Relaxed surfaces of ScLuTe2 (P-3m1)

Miller indices refer to the conventional cell with roughly a = 4.2 Å, c = 7.0 Å. A slab's termination, or an adsorbate's site, needn't be the most stable one. Unless it was free, the lattice is the bulk crystal's, which may come from another functional.

A (10-10) slab (5 Lu, 5 Sc and 10 Te atoms), relaxed in r2SCAN+rVV10:
20
Lattice="4.158 0 0 0 7.0291 0 0 0 32.0442" pbc="T T F"
Te 0 5.337 7.536
Lu 2.079 3.637 8.87
Sc 2.079 6.949 8.914
Te 0 1.739 9.958
Te 2.079 5.306 11.276
Sc 0 0.027 12.361
Lu 0 3.48 12.413
Te 2.079 1.699 13.624
Te 0 5.321 14.808
Sc 2.079 0 16.022
Lu 2.079 3.515 16.022
Te 0 1.708 17.236
Te 2.079 5.33 18.42
Lu 0 3.549 19.631
Sc 0 7.002 19.683
Te 2.079 1.723 20.768
Te 0 5.291 22.086
Sc 2.079 0.08 23.13
Lu 2.079 3.392 23.175
Te 0 1.692 24.508

A (20-21) slab (14 Lu, 14 Sc and 28 Te atoms), relaxed in r2SCAN+rVV10:
56
Lattice="8.3159 0 0 2.079 14.5121 0 0 0 27.449" pbc="T T F"
Te 2.065 5.556 7.702
Te 6.249 5.558 7.711
Sc 8.32 0.06 8.322
Lu 8.314 3.56 8.649
Lu 4.157 3.668 8.666
Te 6.123 1.516 9.144
Te 2.185 1.531 9.175
Te 2.084 11.948 9.2
Te 6.234 12.206 9.345
Sc 4.152 6.773 9.415
Sc 8.321 6.716 9.456
Lu 4.237 10.212 10.283
Lu 8.238 10.218 10.266
Te 2.072 8.195 10.937
Sc 4.019 13.614 10.869
Sc 8.456 13.614 10.87
Te 6.244 8.129 10.97
Te 8.314 4.545 11.391
Te 4.158 4.607 11.396
Lu 6.209 2.501 12.022
Lu 2.104 2.516 12.06
Te 4.153 0.366 12.6
Te 8.32 0.464 12.637
Sc 6.256 5.945 12.914
Sc 2.058 5.987 12.859
Te 8.317 11.37 12.941
Te 4.157 11.378 12.952
Lu 2.081 9.314 13.723
Lu 6.235 9.327 13.726
Te 4.159 7.263 14.497
Te 8.315 7.271 14.508
Sc 2.06 12.695 14.535
Sc 6.258 12.654 14.59
Te 6.233 3.665 14.812
Te 2.084 3.763 14.849
Lu 4.133 1.613 15.389
Lu 8.344 1.628 15.427
Te 4.158 14.033 16.053
Te 8.317 14.096 16.058
Te 6.244 10.446 16.512
Te 2.072 10.512 16.479
Sc 4.296 5.027 16.58
Sc 8.175 5.027 16.579
Lu 4.079 8.429 17.166
Lu 8.394 8.423 17.183
Sc 4.164 11.868 18.034
Sc 8.311 11.925 17.993
Te 2.082 6.435 18.104
Te 6.232 6.693 18.249
Te 4.052 2.598 18.274
Te 8.43 2.612 18.305
Lu 2.079 0.461 18.783
Lu 6.239 0.569 18.8
Sc 6.233 4.069 19.127
Te 2.066 13.083 19.738
Te 6.251 13.085 19.747

A (10-12) slab (6 Lu, 6 Sc and 12 Te atoms), relaxed in r2SCAN+rVV10:
24
Lattice="4.158 0 0 0 10.0635 0 0 0 28.7199" pbc="T T F"
Te 2.079 0.204 7.576
Lu 0 2.262 8.195
Te 2.079 4.494 8.168
Sc 2.079 7.383 8.412
Sc 0 5.034 10.279
Te 0 7.91 10.27
Lu 2.079 10.022 10.598
Te 0 2.097 11.084
Te 2.079 5.183 12.524
Sc 2.079 2.236 13.195
Lu 0 7.28 13.196
Te 2.079 9.416 13.545
Te 0 2.736 15.175
Lu 2.079 4.872 15.524
Sc 0 9.916 15.525
Te 0 6.969 16.196
Te 2.079 10.055 17.636
Lu 0 2.13 18.122
Te 2.079 4.242 18.45
Sc 2.079 7.118 18.441
Sc 0 4.769 20.307
Lu 2.079 9.89 20.525
Te 0 7.658 20.551
Te 0 1.885 21.144

A (10-11) slab (10 Lu, 10 Sc and 20 Te atoms), relaxed in r2SCAN+rVV10:
40
Lattice="8.3159 0 0 2.079 7.8978 0 0 0 31.2642" pbc="T T F"
Sc 2.101 7.828 8.224
Te 2.071 5.106 8.684
Te 6.249 5.32 8.853
Te 6.112 1.01 9.414
Te 2.203 1.097 9.417
Lu 8.232 3.145 9.365
Lu 4.25 3.246 9.424
Sc 4.039 6.325 10.68
Sc 8.434 6.281 10.678
Te 8.315 3.669 12.222
Te 4.16 3.728 12.253
Lu 2.101 1.503 12.384
Lu 6.212 1.51 12.371
Te 6.24 7.187 12.616
Te 2.071 7.263 12.67
Sc 2.062 4.646 14.064
Sc 6.259 4.615 14.106
Te 6.235 1.966 15.348
Te 2.08 1.989 15.355
Lu 6.228 7.739 15.607
Lu 2.088 7.746 15.657
Te 4.157 5.597 15.909
Te 8.318 5.621 15.917
Sc 4.175 2.941 17.2
Sc 8.294 2.972 17.159
Te 4.166 0.324 18.594
Te 8.313 0.4 18.648
Lu 4.136 6.084 18.881
Lu 8.341 6.076 18.893
Te 2.077 3.859 19.011
Te 6.238 3.918 19.042
Sc 2.198 1.261 20.584
Sc 6.118 1.305 20.587
Lu 1.987 4.341 21.84
Te 4.034 6.49 21.848
Lu 6.321 4.442 21.899
Te 8.441 6.576 21.85
Te 8.304 2.267 22.411
Te 4.166 2.481 22.58
Sc 6.215 7.656 23.04
